Relaxed structures from a DFT study of the reaction Mg(C5H5)2(g) → MgC5H5* + C5H5* (dissociative adsorption; MgC5H5 goes to the Ga atom and C5H5 to the N atom) at two bonded surface atoms (bare Ga and bare N) on clean GaN(11-20)

They can include metastable forms and reference structures, such as a clean host or a free molecule. Learned potentials proposed many of the starting structures, and made any amorphous part.

A slab (C10Ga40H26MgN40), relaxed in r2SCAN+rVV10 with the first 32 atoms held:
117
Lattice="11.0051 0 0 0 10.3482 0 0 0 25" pbc="T T F"
H 3.844 2.071 6
H 9.347 2.071 6
H 1.658 4.658 6
H 7.161 4.658 6
H 3.844 7.245 6
H 9.347 7.245 6
H 1.658 9.832 6
H 7.161 9.832 6
H 1.394 2.281 6.458
H 6.897 2.281 6.458
H 4.109 4.868 6.458
H 9.611 4.868 6.458
H 1.394 7.455 6.458
H 6.897 7.455 6.458
H 4.109 10.042 6.458
H 9.611 10.042 6.458
Ga 0.917 0 7.284
Ga 6.42 0 7.284
N 0.917 1.949 7.284
N 6.42 1.949 7.284
Ga 4.585 2.587 7.284
Ga 10.088 2.587 7.284
N 4.585 4.536 7.284
N 10.088 4.536 7.284
Ga 0.917 5.174 7.284
Ga 6.42 5.174 7.284
N 0.917 7.123 7.284
N 6.42 7.123 7.284
Ga 4.585 7.761 7.284
Ga 10.088 7.761 7.284
N 4.585 9.71 7.284
N 10.088 9.71 7.284
Ga 3.646 0.027 8.87
Ga 9.147 0.026 8.866
N 3.688 1.975 8.893
N 9.188 1.972 8.887
Ga 1.857 2.617 8.868
Ga 7.358 2.622 8.865
N 1.821 4.561 8.894
N 7.309 4.565 8.905
Ga 3.654 5.198 8.891
Ga 9.144 5.2 8.869
N 3.686 7.144 8.891
N 9.187 7.145 8.886
Ga 1.856 7.786 8.868
Ga 7.356 7.785 8.864
N 1.817 9.733 8.889
N 7.318 9.731 8.885
Ga 6.403 0.03 10.446
N 6.435 1.98 10.444
Ga 10.104 2.616 10.449
N 6.428 7.151 10.435
Ga 0.902 0.03 10.453
N 0.938 1.982 10.455
Ga 4.602 2.619 10.458
N 4.567 4.568 10.508
N 10.077 4.565 10.451
Ga 0.915 5.202 10.468
Ga 6.408 5.205 10.505
N 0.932 7.152 10.452
Ga 4.595 7.785 10.459
Ga 10.099 7.786 10.451
N 4.562 9.742 10.461
N 10.072 9.738 10.45
N 7.337 9.719 12.04
Ga 3.645 0.03 12.101
Ga 9.146 0.018 12.085
N 3.671 1.985 12.075
N 9.17 1.962 12.052
Ga 1.85 2.615 12.097
Ga 7.358 2.617 12.076
N 1.854 4.561 12.087
N 7.313 4.557 12.105
Ga 9.139 5.185 12.082
N 3.657 7.135 12.072
N 9.16 7.133 12.051
Ga 1.844 7.783 12.091
Ga 7.336 7.77 12.072
N 1.831 9.73 12.061
Ga 3.683 5.2 12.167
Ga 0.723 0.133 13.431
Ga 6.234 0.112 13.407
Ga 4.781 2.723 13.442
Ga 10.261 2.726 13.422
Ga 0.74 5.326 13.449
Ga 4.772 7.917 13.413
Ga 10.245 7.907 13.422
N 0.92 1.941 13.632
N 6.429 1.919 13.592
N 10.079 4.538 13.617
N 0.912 7.144 13.635
N 6.416 7.149 13.595
N 10.056 9.717 13.643
Ga 6.43 5.275 13.719
N 4.552 9.725 13.654
N 4.595 4.554 13.792
H 1.327 3.79 15.033
H 8.413 5.044 15.111
C 7.422 4.905 15.549
H 7.332 2.673 15.701
Mg 4.111 4.695 15.841
C 1.831 4.201 15.901
H 1.589 6.428 15.866
C 7.007 3.63 16.074
H 6.897 6.973 16.246
C 1.963 5.539 16.354
C 6.769 5.907 16.362
H 2.468 2.265 16.794
C 2.443 3.343 16.852
C 6.087 3.84 17.082
C 5.945 5.27 17.269
C 2.641 5.496 17.598
H 5.616 3.074 17.682
C 2.924 4.151 17.907
H 5.366 5.752 18.043
H 2.883 6.356 18.206
H 3.435 3.8 18.791

A slab (C10Ga40H26MgN40), relaxed in r2SCAN+rVV10 with the first 32 atoms held:
117
Lattice="11.0051 0 0 0 10.3482 0 0 0 25" pbc="T T F"
H 3.844 2.071 6
H 9.347 2.071 6
H 1.658 4.658 6
H 7.161 4.658 6
H 3.844 7.245 6
H 9.347 7.245 6
H 1.658 9.832 6
H 7.161 9.832 6
H 1.394 2.281 6.458
H 6.897 2.281 6.458
H 4.109 4.868 6.458
H 9.611 4.868 6.458
H 1.394 7.455 6.458
H 6.897 7.455 6.458
H 4.109 10.042 6.458
H 9.611 10.042 6.458
Ga 0.917 0 7.284
Ga 6.42 0 7.284
N 0.917 1.949 7.284
N 6.42 1.949 7.284
Ga 4.585 2.587 7.284
Ga 10.088 2.587 7.284
N 4.585 4.536 7.284
N 10.088 4.536 7.284
Ga 0.917 5.174 7.284
Ga 6.42 5.174 7.284
N 0.917 7.123 7.284
N 6.42 7.123 7.284
Ga 4.585 7.761 7.284
Ga 10.088 7.761 7.284
N 4.585 9.71 7.284
N 10.088 9.71 7.284
Ga 3.642 0.025 8.867
Ga 9.15 0.027 8.868
N 3.684 1.972 8.887
N 9.19 1.972 8.889
Ga 1.853 2.623 8.87
Ga 7.362 2.62 8.864
N 1.812 4.565 8.906
N 7.314 4.564 8.901
Ga 3.644 5.198 8.88
Ga 9.152 5.2 8.874
N 3.684 7.143 8.888
N 9.187 7.146 8.886
Ga 1.852 7.783 8.871
Ga 7.358 7.784 8.866
N 1.816 9.732 8.888
N 7.319 9.731 8.885
Ga 6.403 0.029 10.444
N 6.438 1.981 10.449
Ga 4.601 2.618 10.442
N 6.426 7.152 10.443
N 10.074 9.739 10.45
Ga 0.906 0.028 10.456
N 0.941 1.98 10.457
Ga 10.11 2.619 10.451
N 4.568 4.566 10.487
N 10.078 4.565 10.455
Ga 0.913 5.202 10.51
Ga 6.41 5.205 10.488
N 0.933 7.153 10.451
Ga 4.59 7.786 10.452
Ga 10.102 7.785 10.452
N 4.563 9.741 10.457
N 9.159 7.138 12.049
N 7.341 9.721 12.04
Ga 3.638 0.02 12.094
Ga 9.156 0.022 12.087
N 3.665 1.974 12.057
N 9.188 1.965 12.058
Ga 1.84 2.631 12.1
Ga 7.382 2.613 12.072
N 1.819 4.572 12.125
N 7.342 4.554 12.085
Ga 3.639 5.197 12.115
Ga 9.185 5.193 12.101
N 3.657 7.137 12.07
Ga 1.822 7.767 12.107
Ga 7.349 7.773 12.072
N 1.828 9.725 12.066
Ga 0.719 0.137 13.434
Ga 6.251 0.124 13.405
Ga 4.801 2.702 13.381
Ga 10.27 2.75 13.442
Ga 4.784 7.918 13.393
Ga 10.254 7.908 13.419
N 0.929 1.947 13.648
N 6.456 1.934 13.614
Ga 6.411 5.279 13.604
N 0.897 7.145 13.635
N 6.433 7.141 13.622
N 4.573 9.725 13.644
N 10.049 9.722 13.648
N 4.614 4.537 13.689
N 10.054 4.551 13.659
Ga 0.8 5.276 13.715
H 2.388 3.867 14.779
H 8.074 4.797 15.206
H 2.824 6.667 15.289
C 1.91 4.585 15.447
C 7.115 4.786 15.74
Mg 4.432 4.865 15.688
C 2.487 5.857 15.936
H 6.76 2.596 15.952
C 6.561 3.594 16.31
H 6.859 6.925 16.343
H 0.641 3.115 16.519
C 1.111 4.088 16.523
C 6.619 5.888 16.521
C 1.923 6.101 17.185
C 5.72 3.954 17.368
C 5.764 5.389 17.502
C 1.102 5.012 17.552
H 2.034 7.022 17.741
H 5.178 3.275 18.013
H 5.23 5.97 18.241
H 0.557 4.922 18.481

A slab (C10Ga40H26MgN40), relaxed in r2SCAN+rVV10 with the first 32 atoms held:
117
Lattice="11.0051 0 0 0 10.3482 0 0 0 25" pbc="T T F"
H 3.844 2.071 6
H 9.347 2.071 6
H 1.658 4.658 6
H 7.161 4.658 6
H 3.844 7.245 6
H 9.347 7.245 6
H 1.658 9.832 6
H 7.161 9.832 6
H 1.394 2.281 6.458
H 6.897 2.281 6.458
H 4.109 4.868 6.458
H 9.611 4.868 6.458
H 1.394 7.455 6.458
H 6.897 7.455 6.458
H 4.109 10.042 6.458
H 9.611 10.042 6.458
Ga 0.917 0 7.284
Ga 6.42 0 7.284
N 0.917 1.949 7.284
N 6.42 1.949 7.284
Ga 4.585 2.587 7.284
Ga 10.088 2.587 7.284
N 4.585 4.536 7.284
N 10.088 4.536 7.284
Ga 0.917 5.174 7.284
Ga 6.42 5.174 7.284
N 0.917 7.123 7.284
N 6.42 7.123 7.284
Ga 4.585 7.761 7.284
Ga 10.088 7.761 7.284
N 4.585 9.71 7.284
N 10.088 9.71 7.284
Ga 3.642 0.026 8.868
Ga 9.151 0.027 8.869
N 3.685 1.973 8.889
N 9.191 1.972 8.89
Ga 1.853 2.622 8.872
Ga 7.363 2.616 8.863
N 1.811 4.565 8.906
N 7.318 4.561 8.893
Ga 3.641 5.198 8.88
Ga 9.156 5.202 8.873
N 3.685 7.143 8.89
N 9.186 7.146 8.886
Ga 1.852 7.784 8.871
Ga 7.359 7.787 8.866
N 1.816 9.732 8.889
N 7.319 9.732 8.886
Ga 6.401 0.028 10.446
N 6.436 1.979 10.446
Ga 4.599 2.616 10.448
N 0.934 7.153 10.449
N 6.424 7.152 10.447
N 10.074 9.739 10.45
Ga 0.907 0.029 10.459
N 0.943 1.981 10.46
Ga 10.112 2.62 10.454
N 4.567 4.567 10.489
N 10.078 4.566 10.453
Ga 0.913 5.202 10.513
Ga 6.408 5.205 10.46
Ga 4.587 7.787 10.457
Ga 10.104 7.786 10.453
N 4.562 9.741 10.46
N 9.155 7.139 12.047
N 7.339 9.721 12.043
Ga 3.637 0.022 12.098
Ga 9.157 0.025 12.087
N 3.668 1.976 12.068
N 9.189 1.967 12.057
Ga 1.838 2.63 12.108
Ga 7.383 2.603 12.068
N 7.348 4.548 12.06
N 1.818 4.57 12.126
Ga 3.627 5.193 12.117
Ga 9.194 5.195 12.104
N 3.659 7.135 12.079
Ga 1.818 7.768 12.109
Ga 7.354 7.78 12.072
N 1.829 9.726 12.069
Ga 0.716 0.135 13.44
Ga 6.256 0.123 13.416
Ga 4.804 2.691 13.401
Ga 4.771 7.922 13.413
Ga 10.248 7.91 13.422
Ga 10.268 2.753 13.45
Ga 6.336 5.313 13.464
N 6.463 1.932 13.61
N 0.886 7.149 13.623
N 6.43 7.137 13.634
N 4.576 9.727 13.648
N 10.044 9.725 13.648
N 0.926 1.945 13.651
N 4.617 4.53 13.705
N 10.06 4.553 13.65
Ga 0.806 5.278 13.733
H 2.381 3.84 14.863
H 2.967 6.643 15.148
C 1.914 4.641 15.439
H 7.125 3.073 15.64
Mg 4.458 4.803 15.757
C 2.544 5.919 15.842
H 7.54 5.712 16.016
C 6.585 3.718 16.318
C 1.055 4.284 16.531
C 6.77 5.111 16.481
H 0.526 3.344 16.598
C 1.952 6.307 17.035
C 5.536 3.309 17.178
H 5.181 2.296 17.309
C 1.061 5.297 17.468
C 5.848 5.565 17.466
H 2.098 7.266 17.513
H 5.761 6.577 17.835
C 5.103 4.449 17.912
H 0.479 5.322 18.378
H 4.332 4.462 18.67
